Relaxed point defects in Ba6Ti5OS15 (C2221)

Each is one defect in a periodic cell, named by the atoms that it adds and removes. Nearby atoms may have rearranged, and its site needn't be the most stable one. Unless it was free, the lattice is the bulk crystal's, which may come from another functional.

Ba in place of one O atom (Ba25O3S60Ti20, charge +4), loosely relaxed in r2SCAN:
108
Lattice="3.3711 7.8702 0 10.1133 -7.8702 0 0 0 -23.9239" pbc="T T T"
S 8.114 -5.441 -23.798
S 4.761 2.381 -23.817
Ba 8.074 2.295 -23.655
Ba 1.357 2.25 -23.603
S 3.051 -0.316 -22.254
S 6.411 -0.232 -22.235
S 9.737 -0.194 -22.236
S 13.076 -0.134 -22.154
Ti 11.404 -1.707 -21.866
Ti 4.931 -2.032 -21.782
S 3.36 4.343 -21.714
S 6.419 -3.717 -21.333
S 6.578 4.129 -21.18
S 10.072 -3.734 -21.091
Ba 11.268 1.66 -20.176
Ba 4.919 1.643 -20.071
Ti 2.092 3.935 -20.017
Ba 8.055 -1.438 -19.79
Ba 4.92 6.443 -19.676
S 1.686 1.701 -19.551
S 11.574 -1.543 -19.386
S 4.793 -1.403 -19.399
Ti 7.961 3.902 -19.297
S 8.143 1.604 -19.213
O 6.672 4.067 -17.97
S 6.684 -3.784 -17.945
S 3.323 4.138 -17.944
Ba 10.256 -4.157 -17.836
S 5.241 1.609 -16.661
Ti 5.393 3.887 -16.653
S 8.407 -6.214 -16.596
S 8.62 -1.623 -16.523
S 1.93 -1.34 -16.463
Ba 5.164 -1.499 -16.214
Ba 12.179 -1.328 -16.072
Ti 7.938 -3.985 -15.966
Ba 8.456 1.6 -15.942
Ba 2.189 1.62 -15.395
S 10.065 -3.829 -14.768
S 6.83 4.081 -14.751
S 3.612 4.221 -14.531
S 6.697 -3.651 -14.23
Ti 8.829 -1.745 -14.063
Ti 5.203 5.793 -14.111
S 7.079 -0.25 -13.694
S 10.405 -0.173 -13.716
S 3.726 -0.338 -13.603
S 0.346 -0.239 -13.596
Ba 8.777 -5.638 -12.199
Ba 5.393 2.258 -12.24
S 2.034 2.37 -12.095
S 8.687 2.362 -12.058
S 8.806 -2.427 -11.807
Ti 2.179 -0.03 -11.844
Ti 8.717 0.036 -11.7
S 5.402 5.422 -11.745
Ba 5.393 -2.265 -11.471
Ba 12.169 -2.293 -11.485
S 0.352 0.19 -10.155
S 10.431 0.219 -10.181
S 7.062 0.182 -10.123
S 3.693 0.25 -10.129
Ti 1.798 2.014 -9.652
Ti 8.675 2.161 -9.614
S 10.437 -4.167 -9.337
S 7.078 3.729 -9.308
S 6.967 -4.127 -9.196
S 3.564 3.729 -9.193
Ba 8.766 -1.732 -7.984
Ba 5.355 6.159 -7.976
Ba 8.666 -6.347 -7.676
Ba 5.298 1.566 -7.68
S 1.945 1.413 -7.366
S 8.698 1.384 -7.397
S 5.384 -1.565 -7.306
S 12.081 -1.584 -7.278
Ti 2.128 4.03 -7.311
Ti 5.412 -3.803 -7.229
O 6.779 -4.037 -5.998
S 10.124 -4.023 -5.994
O 3.409 3.842 -5.994
S 6.791 3.865 -5.955
Ti 8.112 -3.812 -4.744
S 8.156 -1.567 -4.655
S 4.794 6.302 -4.677
S 4.833 1.407 -4.597
S 11.578 1.398 -4.552
Ti 4.661 4.048 -4.642
Ba 8.218 1.542 -4.275
Ba 1.477 1.557 -4.26
Ba 11.522 -1.724 -3.974
Ba 4.757 -1.69 -3.944
S 6.568 -4.095 -2.793
S 3.214 3.744 -2.781
S 9.829 -4.133 -2.62
S 6.452 3.713 -2.641
Ti 8.217 -5.681 -2.344
Ti 4.982 2.003 -2.316
S 6.418 0.197 -1.789
S 13.183 0.229 -1.791
S 3.072 0.278 -1.815
S 9.813 0.272 -1.804
Ba 8.083 -2.231 -0.477
Ba 4.768 5.6 -0.541
Ti 11.487 0.099 -0.257
S 4.764 -2.418 -0.218
S 11.44 -2.376 -0.186
Ti 4.559 0.026 -0.062

Ba in place of one S atom (Ba25O4S59Ti20, charge +2), loosely relaxed in r2SCAN:
108
Lattice="3.3711 7.8702 0 10.1133 -7.8702 0 0 0 -23.9239" pbc="T T T"
Ti 11.45 0.019 -23.914
Ti 4.534 0.224 -23.854
Ba 8.075 2.358 -23.795
S 4.658 2.513 -23.755
S 8.077 -5.444 -23.7
S 9.771 -0.378 -22.174
S 6.431 -0.159 -22.231
S 13.215 -0.164 -22.166
Ti 11.58 -1.899 -21.883
S 3.047 -0.092 -21.943
Ti 4.931 -1.916 -21.751
S 6.437 -3.554 -21.379
S 6.71 4.016 -21.264
S 2.868 3.959 -21.209
S 9.944 -3.768 -21.005
Ba 11.049 1.838 -20.268
Ba 5.158 1.679 -19.965
Ba 1.203 1.462 -19.84
Ba 4.925 5.773 -19.655
Ba 8.138 -1.548 -19.624
S 11.871 -1.059 -19.381
Ti 11.518 -3.254 -19.261
S 4.763 -1.401 -19.321
S 8.166 1.593 -19.181
Ti 8.036 3.921 -19.247
O 6.575 4.035 -18.104
O 10.156 -3.378 -18.019
S 3.093 3.593 -17.966
S 6.751 -3.913 -17.915
S 9.344 -6.229 -17.249
Ti 8.954 -3.983 -16.733
S 1.856 -1.411 -16.628
S 5.376 1.572 -16.619
S 8.651 -1.336 -16.519
Ti 5.495 3.832 -16.523
Ba 5.326 -1.535 -16.184
Ba 12.054 -1.487 -16.138
Ba 8.677 1.694 -15.818
Ba 2.088 1.696 -15.495
S 10.317 -3.766 -14.812
S 6.976 4.126 -14.796
S 7.188 -3.824 -14.69
S 3.777 4.156 -14.641
Ti 8.533 -2.019 -14.226
Ti 5.162 5.951 -14.184
S 3.669 -0.366 -13.698
S 7.046 -0.293 -13.666
S 10.418 -0.273 -13.741
S 3.658 7.63 -13.698
Ba 8.774 -5.612 -12.272
Ba 5.436 2.231 -12.324
S 2.053 2.349 -12.127
S 8.777 2.37 -12.128
Ti 8.951 -0.035 -11.903
S 8.8 -2.447 -11.844
Ti 2.183 -0.037 -11.808
S 5.36 5.407 -11.846
Ba 5.428 -2.309 -11.509
Ba 12.149 -2.298 -11.517
S 0.371 0.174 -10.233
S 3.731 0.189 -10.178
S 7.11 0.178 -10.224
S 10.451 0.222 -10.186
Ti 8.521 2.035 -9.692
Ti 1.815 2.084 -9.659
S 10.385 -4.182 -9.362
S 7.019 3.685 -9.377
S 6.901 -4.162 -9.163
S 3.521 3.697 -9.204
Ba 8.701 -1.749 -7.955
Ba 5.338 6.103 -7.998
Ba 8.627 -6.349 -7.664
Ba 5.266 1.51 -7.7
S 1.908 1.36 -7.413
S 8.648 1.375 -7.398
S 5.313 -1.615 -7.263
S 12.091 -1.594 -7.313
Ti 5.459 -3.882 -7.229
Ti 2.021 4.023 -7.24
S 10.119 -4.037 -5.985
O 3.378 3.813 -5.999
S 6.712 3.803 -5.978
O 6.71 -4.079 -5.92
Ti 4.656 4.036 -4.68
S 4.749 6.288 -4.661
S 8.115 -1.635 -4.649
S 4.773 1.338 -4.581
S 11.492 1.375 -4.56
Ti 7.972 -3.919 -4.504
Ba 1.374 1.544 -4.262
Ba 8.183 1.485 -4.258
Ba 4.731 -1.757 -3.944
Ba 11.395 -1.754 -3.917
S 3.157 3.724 -2.806
S 6.453 -4.149 -2.715
S 9.696 -4.195 -2.6
S 6.384 3.676 -2.635
Ti 4.867 1.981 -2.348
Ti 8.159 -5.994 -2.171
S 13.13 0.194 -1.784
S 6.323 0.231 -1.688
S 9.761 0.244 -1.717
S 3.018 0.311 -1.728
Ba 4.739 5.634 -0.608
Ba 8.053 -2.256 -0.488
S 11.568 -2.409 -0.232
S 4.591 -2.271 -0.13
Ba 1.295 2.392 -0.007

Ba in place of one S atom (Ba25O4S59Ti20, charge +4), loosely relaxed in r2SCAN:
108
Lattice="3.3711 7.8702 0 10.1133 -7.8702 0 0 0 -23.9239" pbc="T T T"
Ba 1.313 2.332 -23.88
Ti 4.527 0.24 -23.76
Ba 8.001 2.401 -23.79
S 4.651 2.527 -23.752
S 8.052 -5.483 -23.72
S 9.853 -0.498 -22.158
S 13.247 -0.231 -22.194
S 6.436 -0.145 -22.236
Ti 11.757 -2.007 -21.926
S 3.052 -0.07 -21.916
Ti 4.981 -2.015 -21.734
S 6.58 -3.546 -21.503
S 2.919 3.981 -21.225
S 6.78 3.996 -21.215
S 10.006 -3.812 -20.932
Ba 11.009 1.817 -20.232
Ba 5.173 1.65 -19.93
Ba 1.197 1.376 -19.762
Ba 8.166 -1.553 -19.603
Ba 4.979 5.71 -19.632
S 4.82 -1.451 -19.336
S 11.936 -1.093 -19.331
Ti 11.505 -3.266 -19.172
S 8.172 1.562 -19.16
Ti 8.034 3.887 -19.129
S 3.081 3.514 -18.005
O 6.615 4.03 -18.008
S 6.764 -3.922 -17.919
O 10.177 -3.343 -17.935
S 9.326 -6.217 -17.203
Ti 8.954 -3.98 -16.649
S 1.872 -1.413 -16.605
S 8.643 -1.343 -16.49
S 5.379 1.582 -16.549
Ti 5.512 3.834 -16.398
Ba 5.326 -1.534 -16.168
Ba 12.042 -1.459 -16.107
Ba 8.701 1.689 -15.795
Ba 2.097 1.707 -15.475
S 10.328 -3.75 -14.758
S 7.201 -3.832 -14.682
S 6.999 4.141 -14.71
S 3.778 4.179 -14.638
Ti 8.523 -2.004 -14.199
Ti 5.171 6 -14.154
S 3.668 -0.363 -13.664
S 10.411 -0.269 -13.724
S 0.284 -0.222 -13.667
S 7.034 -0.287 -13.649
Ba 8.757 -5.588 -12.267
Ba 5.42 2.238 -12.327
S 2.049 2.358 -12.102
S 8.763 2.38 -12.12
Ti 8.93 -0.018 -11.905
S 8.769 -2.425 -11.814
Ti 2.165 -0.048 -11.766
S 5.336 5.42 -11.815
Ba 5.409 -2.305 -11.507
Ba 12.123 -2.284 -11.53
S 0.346 0.19 -10.208
S 7.08 0.209 -10.219
S 10.434 0.237 -10.185
S 3.711 0.203 -10.149
Ti 8.517 2.025 -9.693
Ti 1.792 2.102 -9.68
S 10.39 -4.152 -9.359
S 7.044 3.717 -9.341
S 6.903 -4.141 -9.188
S 3.525 3.731 -9.189
Ba 8.706 -1.71 -8.039
Ba 5.344 6.14 -7.979
Ba 8.624 -6.346 -7.719
Ba 5.273 1.536 -7.707
S 1.895 1.404 -7.405
S 8.661 1.393 -7.397
Ti 5.432 -3.84 -7.315
S 5.322 -1.588 -7.267
S 12.05 -1.596 -7.271
Ti 2.081 4.019 -7.266
O 6.718 -4.047 -5.971
S 10.063 -4.033 -5.977
O 3.371 3.823 -5.979
S 6.704 3.839 -5.987
Ti 8.027 -3.827 -4.715
Ti 4.674 4.039 -4.66
S 8.086 -1.584 -4.616
S 4.765 1.336 -4.597
S 11.516 1.377 -4.56
S 4.735 6.295 -4.62
Ba 1.434 1.533 -4.276
Ba 8.149 1.544 -4.295
Ba 11.461 -1.755 -3.957
Ba 4.706 -1.754 -3.929
S 3.157 3.715 -2.806
S 6.514 -4.162 -2.735
S 9.764 -4.173 -2.571
S 6.383 3.658 -2.636
Ti 8.213 -5.798 -2.355
Ti 4.857 1.928 -2.357
S 13.052 0.204 -1.753
S 6.323 0.231 -1.696
S 9.719 0.24 -1.73
S 3.026 0.325 -1.71
Ba 4.742 5.647 -0.682
Ba 7.976 -2.238 -0.433
S 11.588 -2.42 -0.216
S 4.568 -2.258 -0.115
Ti 11.288 0.114 -0.104

Ba in place of one S atom (Ba25O4S59Ti20, charge +3, atomic moments summing to 0.8 μB), loosely relaxed in r2SCAN:
108
Lattice="3.3711 7.8702 0 10.1133 -7.8702 0 0 0 -23.9239" pbc="T T T"
Ti 4.529 0.225 -23.817
Ba 8.051 2.366 -23.792
S 8.073 -5.456 -23.709
S 4.656 2.512 -23.745
S 9.802 -0.44 -22.16
S 6.435 -0.165 -22.224
S 13.215 -0.205 -22.185
Ti 11.636 -1.97 -21.918
S 3.047 -0.094 -21.932
Ti 4.954 -1.956 -21.743
S 6.478 -3.569 -21.407
S 2.868 3.967 -21.219
S 6.732 4.002 -21.246
S 9.961 -3.785 -20.96
Ba 11.047 1.815 -20.235
Ba 5.166 1.66 -19.952
Ba 1.198 1.422 -19.814
Ba 8.139 -1.561 -19.606
Ba 4.94 5.741 -19.643
S 11.902 -1.076 -19.358
S 4.781 -1.418 -19.325
Ti 11.506 -3.26 -19.208
S 8.168 1.577 -19.17
Ti 8.039 3.907 -19.208
O 6.589 4.03 -18.079
O 10.157 -3.36 -17.979
S 3.083 3.544 -17.99
S 6.75 -3.922 -17.909
S 9.344 -6.222 -17.238
Ti 8.949 -3.988 -16.689
S 1.858 -1.42 -16.626
S 5.38 1.573 -16.602
S 8.644 -1.342 -16.51
Ti 5.509 3.83 -16.481
Ba 5.325 -1.533 -16.182
Ba 12.05 -1.478 -16.126
Ba 8.68 1.688 -15.811
Ba 2.088 1.694 -15.496
S 10.32 -3.765 -14.791
S 6.991 4.126 -14.771
S 7.194 -3.828 -14.695
S 3.779 4.16 -14.657
Ti 8.526 -2.011 -14.22
Ti 5.165 5.961 -14.178
S 3.662 -0.365 -13.696
S 7.038 -0.292 -13.67
S 10.409 -0.275 -13.742
S 3.657 7.633 -13.7
Ba 8.76 -5.605 -12.281
Ba 5.429 2.231 -12.343
S 2.047 2.351 -12.127
S 8.768 2.373 -12.136
Ti 8.939 -0.032 -11.908
S 8.784 -2.439 -11.837
Ti 2.172 -0.038 -11.806
S 5.345 5.407 -11.845
Ba 5.416 -2.307 -11.519
Ba 12.136 -2.292 -11.53
S 0.358 0.182 -10.234
S 3.719 0.195 -10.178
S 7.092 0.193 -10.233
S 10.438 0.227 -10.191
Ti 8.514 2.036 -9.704
Ti 1.8 2.086 -9.67
S 10.381 -4.172 -9.364
S 7.024 3.7 -9.369
S 6.897 -4.154 -9.18
S 3.512 3.712 -9.193
Ba 8.695 -1.728 -8.005
Ba 5.336 6.119 -8.004
Ba 8.621 -6.352 -7.691
Ba 5.266 1.518 -7.706
S 1.896 1.374 -7.415
S 8.649 1.387 -7.405
Ti 5.444 -3.865 -7.272
S 5.311 -1.606 -7.273
S 12.063 -1.599 -7.295
Ti 2.029 4.021 -7.251
S 10.081 -4.042 -5.978
O 3.349 3.814 -5.977
S 6.697 3.822 -5.988
O 6.708 -4.059 -5.943
S 8.103 -1.595 -4.653
Ti 4.655 4.039 -4.679
Ti 7.997 -3.856 -4.612
S 4.778 1.344 -4.582
S 11.5 1.368 -4.569
S 4.735 6.291 -4.649
Ba 1.413 1.541 -4.272
Ba 8.177 1.526 -4.271
Ba 4.722 -1.755 -3.939
Ba 11.428 -1.758 -3.937
S 3.165 3.721 -2.788
S 6.498 -4.143 -2.742
S 9.724 -4.188 -2.592
S 6.39 3.675 -2.628
Ti 8.193 -5.922 -2.278
Ti 4.875 1.972 -2.347
S 13.105 0.202 -1.779
S 6.325 0.231 -1.682
S 3.03 0.304 -1.717
S 9.762 0.26 -1.723
Ba 4.75 5.638 -0.613
Ba 8.024 -2.25 -0.472
S 11.569 -2.407 -0.244
S 4.595 -2.275 -0.123
Ti 11.391 0.072 -0.027
Ba 1.305 2.362 -0.005

Ti in place of one O atom (Ba24O3S60Ti21, charge +4), loosely relaxed in r2SCAN:
108
Lattice="3.3711 7.8702 0 10.1133 -7.8702 0 0 0 -23.9239" pbc="T T T"
S 4.605 2.434 -23.801
S 8.057 -5.494 -23.677
Ba 1.279 2.195 -23.682
Ba 7.978 2.255 -23.607
S 2.914 -0.282 -22.259
S 6.239 -0.205 -22.337
S 9.722 -0.342 -22.103
S 13.043 -0.262 -22.063
Ti 4.679 -2.108 -21.884
Ti 11.501 -1.93 -21.685
S 6.325 -3.651 -21.437
S 2.857 4.079 -21.301
S 6.475 4.086 -21.138
S 9.816 -3.485 -20.438
Ba 7.96 -6.083 -20.097
Ba 4.695 1.703 -20.128
Ba 7.606 -1.183 -19.959
Ba 4.842 6.351 -19.71
S 4.616 -1.36 -19.436
S 8.167 1.681 -19.264
Ti 8.038 3.948 -19.277
Ti 1.817 3.679 -19.2
S 11.791 -1.216 -19.095
S 1.523 1.487 -19.109
Ti 10.011 -2.382 -18.42
S 6.786 -3.683 -18.11
S 3.762 4.01 -17.996
O 7.005 4.077 -17.747
S 10.769 -3.906 -16.913
S 8.497 -6.287 -16.808
S 8.741 -1.441 -16.658
S 5.481 1.572 -16.598
Ti 8.412 -4.081 -16.532
Ti 5.642 3.85 -16.523
S 2.069 -1.428 -16.43
Ba 5.26 -1.57 -16.237
Ba 12.415 -1.35 -15.992
Ba 8.705 1.738 -15.922
Ba 2.326 1.618 -15.783
S 7.066 4.13 -14.567
S 7.464 -3.835 -14.474
S 3.78 4.146 -14.504
Ti 8.602 -1.72 -14.146
Ti 5.327 5.785 -14.043
S 7.051 -0.188 -13.765
S 10.435 -0.343 -13.739
S 3.796 -0.288 -13.619
S 0.448 -0.192 -13.621
Ba 5.453 2.309 -12.222
Ba 8.786 -5.688 -12.057
S 8.85 2.326 -12.091
S 2.005 2.451 -12.121
S 8.811 -2.451 -11.902
Ti 2.225 0.115 -11.94
Ti 8.887 -0.01 -11.728
S 5.435 5.498 -11.702
Ba 5.396 -2.29 -11.493
Ba 12.228 -2.285 -11.414
S 7.13 0.147 -10.214
S 0.392 0.201 -10.154
S 3.72 0.342 -10.164
S 10.481 0.158 -10.126
Ti 1.829 1.996 -9.608
Ti 8.653 2.097 -9.623
S 10.449 -4.164 -9.317
S 7.074 3.679 -9.348
S 6.959 -4.173 -9.187
S 3.573 3.74 -9.152
Ba 5.388 6.15 -8.006
Ba 8.74 -1.77 -7.943
Ba 5.306 1.53 -7.69
Ba 8.671 -6.353 -7.631
S 8.684 1.352 -7.392
S 5.376 -1.613 -7.321
S 1.936 1.398 -7.346
Ti 2.099 4.038 -7.292
Ti 5.409 -3.859 -7.227
S 12.059 -1.582 -7.236
O 6.75 -4.079 -5.965
O 3.376 3.831 -5.984
S 6.765 3.828 -5.964
S 10.086 -4.043 -5.94
Ti 8.049 -3.867 -4.673
S 4.761 6.287 -4.692
S 8.099 -1.617 -4.585
S 4.769 1.371 -4.613
Ti 4.631 4.042 -4.642
S 11.537 1.351 -4.5
Ba 1.401 1.523 -4.254
Ba 8.166 1.5 -4.241
Ba 11.44 -1.755 -3.933
Ba 4.699 -1.742 -3.916
S 3.141 3.738 -2.801
S 6.521 -4.182 -2.738
S 6.368 3.672 -2.638
S 9.776 -4.211 -2.523
Ti 4.867 1.971 -2.354
Ti 8.202 -5.805 -2.266
S 6.299 0.187 -1.772
S 2.964 0.286 -1.831
S 13.022 0.117 -1.669
S 9.697 0.246 -1.69
Ba 7.963 -2.275 -0.453
Ba 4.637 5.567 -0.484
S 4.58 -2.422 -0.264
Ti 11.27 0.047 -0.05
S 11.346 -2.481 -0.011
Ti 4.449 0.113 -0.044

Ti in place of one O atom (Ba24O3S60Ti21, charge +6), loosely relaxed in r2SCAN:
108
Lattice="3.3711 7.8702 0 10.1133 -7.8702 0 0 0 -23.9239" pbc="T T T"
Ba 1.355 2.231 -23.887
S 4.654 2.435 -23.829
S 8.097 -5.482 -23.722
Ba 7.996 2.276 -23.679
S 2.964 -0.268 -22.277
S 6.306 -0.251 -22.337
S 9.771 -0.458 -22.178
S 13.15 -0.134 -22.031
Ti 4.736 -2.093 -21.905
Ti 11.664 -1.748 -21.801
S 6.26 -3.757 -21.397
S 2.564 3.971 -21.316
S 6.358 4.148 -21.337
Ba 4.726 1.646 -20.171
Ba 11.036 1.65 -20.076
Ba 7.753 -1.415 -19.975
Ba 4.84 6.277 -19.615
S 4.655 -1.417 -19.476
Ti 7.741 3.912 -19.396
S 7.917 1.631 -19.326
S 11.466 -1.42 -19.194
Ti 1.73 3.628 -19.235
S 1.574 1.466 -18.978
S 9.439 -3.939 -18.834
O 6.428 4.121 -18.132
S 6.313 -3.857 -17.893
S 3.287 4.151 -17.72
Ti 10.167 -2.303 -17.519
S 8.343 -1.268 -16.895
S 8.354 -6.386 -16.826
Ti 8.137 -4.221 -16.609
S 5.344 1.673 -16.615
Ti 5.485 3.925 -16.531
S 2.106 -1.34 -16.436
Ba 5.219 -1.442 -16.214
Ba 12.63 -1.221 -15.871
Ba 8.58 1.677 -15.783
Ba 2.244 1.758 -15.655
S 10.36 -3.472 -15.536
S 7.038 4.137 -14.735
S 7.239 -3.834 -14.54
S 3.831 4.219 -14.46
Ti 8.774 -1.96 -14.11
Ti 5.435 5.842 -13.985
S 10.431 -0.307 -13.851
S 7.135 -0.389 -13.757
S 3.823 -0.263 -13.628
S 0.493 -0.181 -13.547
Ba 5.502 2.278 -12.247
S 8.855 2.351 -12.186
Ba 8.828 -5.71 -12.109
S 2.084 2.461 -12.132
S 8.944 -2.516 -11.921
Ti 8.9 0.062 -11.875
Ti 2.296 0.155 -11.881
S 5.534 5.483 -11.7
Ba 5.465 -2.287 -11.514
Ba 12.297 -2.285 -11.425
S 7.19 0.137 -10.291
S 10.511 0.163 -10.251
S 0.475 0.201 -10.172
S 3.8 0.342 -10.161
Ti 8.706 2.063 -9.655
Ti 1.897 2.033 -9.602
S 7.129 3.649 -9.394
S 7.014 -4.202 -9.278
S 10.5 -4.165 -9.346
S 3.631 3.736 -9.168
Ba 8.787 -1.773 -8.02
Ba 5.447 6.149 -8.03
Ba 8.719 -6.356 -7.697
Ba 5.372 1.535 -7.718
S 5.443 -1.615 -7.413
S 8.747 1.338 -7.447
S 1.991 1.405 -7.369
Ti 5.456 -3.849 -7.303
S 12.11 -1.576 -7.298
Ti 2.142 4.051 -7.307
O 6.809 -4.075 -6.05
S 10.132 -4.034 -5.995
O 3.396 3.844 -5.981
S 6.824 3.842 -6.019
Ti 8.099 -3.848 -4.765
S 4.828 1.384 -4.656
Ti 4.682 4.043 -4.665
S 4.816 6.286 -4.706
S 8.138 -1.608 -4.633
S 11.599 1.376 -4.547
Ba 1.462 1.539 -4.302
Ba 8.219 1.51 -4.307
Ba 11.517 -1.754 -4.009
Ba 4.755 -1.731 -3.981
S 6.56 -4.163 -2.804
S 3.198 3.728 -2.817
S 6.434 3.668 -2.687
S 9.831 -4.171 -2.57
Ti 8.232 -5.734 -2.351
Ti 4.931 1.962 -2.399
S 3.058 0.264 -1.875
S 6.372 0.211 -1.805
S 9.762 0.247 -1.755
S 13.097 0.163 -1.747
Ba 8 -2.26 -0.569
Ba 4.778 5.583 -0.624
S 4.672 -2.403 -0.299
Ti 11.376 0.095 -0.196
S 11.58 -2.406 -0.077
Ti 4.524 0.121 -0.049

Ti in place of one O atom (Ba24O3S60Ti21, charge +5, atomic moments summing to 0.8 μB), loosely relaxed in r2SCAN:
108
Lattice="3.3711 7.8702 0 10.1133 -7.8702 0 0 0 -23.9239" pbc="T T T"
Ba 1.379 2.235 -23.869
S 4.682 2.398 -23.819
S 8.112 -5.483 -23.73
Ba 8.03 2.27 -23.65
S 2.971 -0.291 -22.275
S 6.34 -0.261 -22.293
S 9.753 -0.432 -22.203
S 13.154 -0.117 -22.056
Ti 4.816 -2.073 -21.851
Ti 11.664 -1.715 -21.748
S 6.303 -3.744 -21.371
S 2.632 3.99 -21.35
S 6.397 4.138 -21.365
Ba 4.768 1.607 -20.219
Ba 11 1.651 -20.032
Ba 7.853 -1.438 -19.858
Ba 4.762 6.186 -19.637
S 4.643 -1.434 -19.461
Ti 1.625 3.425 -19.385
Ti 7.674 3.923 -19.368
S 11.389 -1.345 -19.297
S 7.891 1.632 -19.255
S 9.468 -4.038 -18.95
S 1.756 1.288 -18.997
O 6.248 4.127 -18.215
S 6.273 -3.81 -17.894
S 2.88 4.241 -17.636
Ti 10.54 -2.64 -17.538
S 8.35 -6.279 -16.798
S 8.639 -1.431 -16.818
S 5.203 1.707 -16.698
Ti 8.128 -4.08 -16.581
Ti 5.339 3.958 -16.576
S 2.016 -1.354 -16.464
Ba 5.237 -1.405 -16.229
Ba 8.57 1.649 -15.9
Ba 12.515 -1.09 -15.811
Ba 2.168 1.73 -15.674
S 10.363 -3.59 -15.363
S 6.964 4.127 -14.85
S 7.139 -3.76 -14.549
S 3.767 4.237 -14.454
Ti 8.765 -1.938 -14.159
Ti 5.384 5.829 -14.029
S 7.126 -0.334 -13.798
S 10.413 -0.262 -13.799
S 3.809 -0.275 -13.654
S 0.48 -0.166 -13.519
Ba 5.492 2.284 -12.283
Ba 8.821 -5.664 -12.164
S 8.82 2.381 -12.181
S 2.095 2.458 -12.12
S 8.912 -2.491 -11.94
Ti 2.308 0.14 -11.896
Ti 8.889 0.087 -11.892
S 5.55 5.476 -11.737
Ba 5.489 -2.276 -11.526
Ba 12.283 -2.272 -11.436
S 7.175 0.161 -10.287
S 10.504 0.205 -10.26
S 0.468 0.209 -10.176
S 3.802 0.335 -10.164
Ti 1.884 2.032 -9.618
Ti 8.693 2.066 -9.648
S 7.136 3.675 -9.375
S 7.008 -4.184 -9.272
S 10.505 -4.15 -9.347
S 3.636 3.751 -9.181
Ba 8.796 -1.756 -8.028
Ba 5.453 6.157 -8.02
Ba 8.714 -6.338 -7.707
Ba 5.366 1.556 -7.704
S 5.453 -1.594 -7.385
S 8.745 1.348 -7.436
S 2.004 1.413 -7.37
Ti 5.475 -3.831 -7.299
S 12.13 -1.567 -7.291
Ti 2.177 4.055 -7.311
O 6.841 -4.063 -6.057
S 10.16 -4.026 -5.991
O 3.44 3.849 -5.99
S 6.846 3.852 -6
Ti 8.124 -3.836 -4.759
Ti 4.707 4.04 -4.653
S 4.836 6.289 -4.693
S 8.162 -1.594 -4.644
S 4.85 1.39 -4.626
S 11.621 1.377 -4.552
Ba 1.495 1.536 -4.295
Ba 8.225 1.522 -4.298
Ba 4.776 -1.719 -3.96
Ba 11.537 -1.75 -3.991
S 6.592 -4.153 -2.807
S 3.22 3.733 -2.804
S 6.455 3.683 -2.658
S 9.855 -4.177 -2.569
Ti 4.968 1.974 -2.351
Ti 8.258 -5.745 -2.346
S 3.062 0.252 -1.864
S 6.402 0.206 -1.781
S 9.776 0.257 -1.778
S 13.114 0.152 -1.738
Ba 8.035 -2.263 -0.539
Ba 4.766 5.56 -0.547
S 4.707 -2.411 -0.274
Ti 11.364 0.076 -0.194
S 11.527 -2.405 -0.056
Ti 4.512 0.049 -0.054
